Relaxed crystal structures

BiMnRhSe4 (P2/c), relaxed in r2SCAN+rVV10:
{"group": "P2/c", "cell": {"a": 6.648, "b": 7.565, "c": 6.714, "beta": 111.13}, "sites": [["Bi", "2e", 0, 0.1389, 0.25], ["Mn", "2f", 0.5, 0.8557, 0.25], ["Rh", "2e", 0, 0.6185, 0.25], ["Se", "4g", 0.2354, 0.4024, 0.5323], ["Se", "4g", 0.2739, 0.1516, 0.9947]]}

BiMnRhSe4 (Pnma), relaxed in r2SCAN+rVV10:
{"group": "Pnma", "cell": {"a": 11.857, "b": 3.831, "c": 13.396}, "sites": [["Bi", "4c", 0.7339, 0.25, 0.6695], ["Rh", "4c", 0.4176, 0.25, 0.094], ["Mn", "4c", 0.4268, 0.25, 0.6199], ["Se", "4c", 0.2181, 0.25, 0.164], ["Se", "4c", 0.1099, 0.25, 0.4737], ["Se", "4c", 0.5376, 0.25, 0.7933], ["Se", "4c", 0.4122, 0.25, 0.427]]}

BiMnRhSe4 (P21/c), relaxed in r2SCAN+rVV10:
{"group": "P2_1/c", "cell": {"a": 3.836, "b": 13.89, "c": 11.561, "beta": 93.45}, "sites": [["Bi", "4e", 0.1526, 0.1738, 0.302], ["Mn", "4e", 0.2221, 0.6049, 0.9072], ["Rh", "4e", 0.2502, 0.1085, 0.9552], ["Se", "4e", 0.2229, 0.5654, 0.4163], ["Se", "4e", 0.2593, 0.6504, 0.6859], ["Se", "4e", 0.2644, 0.2223, 0.5358], ["Se", "4e", 0.2838, 0.5321, 0.1192]]}

BiMnRhSe4 (Pnma), relaxed in r2SCAN+rVV10:
{"group": "Pnma", "cell": {"a": 12.556, "b": 3.825, "c": 12.81}, "sites": [["Bi", "4c", 0.1335, 0.75, 0.9069], ["Rh", "4c", 0.1044, 0.25, 0.5711], ["Mn", "4c", 0.1515, 0.25, 0.2114], ["Se", "4c", 0.962, 0.25, 0.8798], ["Se", "4c", 0.2055, 0.25, 0.7442], ["Se", "4c", 0.2689, 0.25, 0.034], ["Se", "4c", 0.0219, 0.25, 0.3932]]}

BiMnRhSe4 (Imma), relaxed in r2SCAN+rVV10:
{"group": "Imma", "cell": {"a": 7.812, "b": 7.782, "c": 11.119}, "sites": [["Mn", "4e", 0, 0.25, 0.1237], ["Rh", "4b", 0, 0, 0.5], ["Bi", "4d", 0.25, 0.25, 0.75], ["Se", "8h", 0, 0.0142, 0.2731], ["Se", "8i", 0.2858, 0.25, 0.0081]]}

BiMnRhSe4 (C2/m), relaxed in r2SCAN+rVV10:
{"group": "C2/m", "cell": {"a": 12.644, "b": 3.861, "c": 14.267, "beta": 116.98}, "sites": [["Mn", "2a", 0, 0, 0], ["Mn", "2c", 0, 0, 0.5], ["Bi", "4i", 0.3608, 0, 0.1628], ["Rh", "4i", 0.2072, 0, 0.3788], ["Se", "4i", 0.0371, 0, 0.1986], ["Se", "4i", 0.3448, 0, 0.9624], ["Se", "4i", 0.3756, 0, 0.5583], ["Se", "4i", 0.8065, 0, 0.3333]]}

BiMnRhSe4 (Pnma), relaxed in r2SCAN+rVV10:
{"group": "Pnma", "cell": {"a": 12.86, "b": 3.866, "c": 12.354}, "sites": [["Bi", "4c", 0.2703, 0.75, 0.1509], ["Rh", "4c", 0.0706, 0.75, 0.894], ["Mn", "4c", 0.0585, 0.25, 0.3786], ["Se", "4c", 0.2522, 0.75, 0.8143], ["Se", "4c", 0.0292, 0.25, 0.7616], ["Se", "4c", 0.1011, 0.25, 0.0205], ["Se", "4c", 0.1123, 0.75, 0.5196]]}

BiMnRhSe4 (P21/m), relaxed in r2SCAN+rVV10:
{"group": "P2_1/m", "cell": {"a": 12.966, "b": 3.834, "c": 6.829, "beta": 92.65}, "sites": [["Bi", "2e", 0.1608, 0.25, 0.5065], ["Mn", "2e", 0.1218, 0.25, -0.0001], ["Rh", "2e", 0.3837, 0.75, 0.0202], ["Se", "2e", 0.9615, 0.25, 0.2284], ["Se", "2e", 0.2272, 0.75, 0.2332], ["Se", "2e", 0.4718, 0.25, 0.1954], ["Se", "2e", 0.7019, 0.75, 0.1641]]}

BiMnRhSe4 (R3m), relaxed in r2SCAN+rVV10:
{"group": "R3m", "cell": {"a": 3.847, "c": 36.471}, "sites": [["Se", "3a", 0, 0, 0], ["Rh", "3a", 0, 0, 0.6992], ["Se", "3a", 0, 0, 0.4033], ["Mn", "3a", 0, 0, 0.1139], ["Se", "3a", 0, 0, 0.8197], ["Bi", "3a", 0, 0, 0.5459], ["Se", "3a", 0, 0, 0.2586]]}

BiMnRhSe4 (C2/m), relaxed in r2SCAN+rVV10:
{"group": "C2/m", "cell": {"a": 12.272, "b": 3.858, "c": 14.186, "beta": 116.17}, "sites": [["Rh", "2a", 0, 0, 0], ["Rh", "2c", 0, 0, 0.5], ["Bi", "4i", 0.3615, 0, 0.1762], ["Mn", "4i", 0.2164, 0, 0.3807], ["Se", "4i", 0.0323, 0, 0.1876], ["Se", "4i", 0.3556, 0, 0.9693], ["Se", "4i", 0.4104, 0, 0.5635], ["Se", "4i", 0.8167, 0, 0.3287]]}
